Relaxed crystal structures

MgSnAs2 (I-42d), relaxed in LDA:
{"group": "I-42d", "cell": {"a": 6.02, "c": 11.795}, "sites": [["Mg", "4a", 0, 0, 0], ["Sn", "4b", 0, 0, 0.5], ["As", "8d", 0.2488, 0.25, 0.125]]}
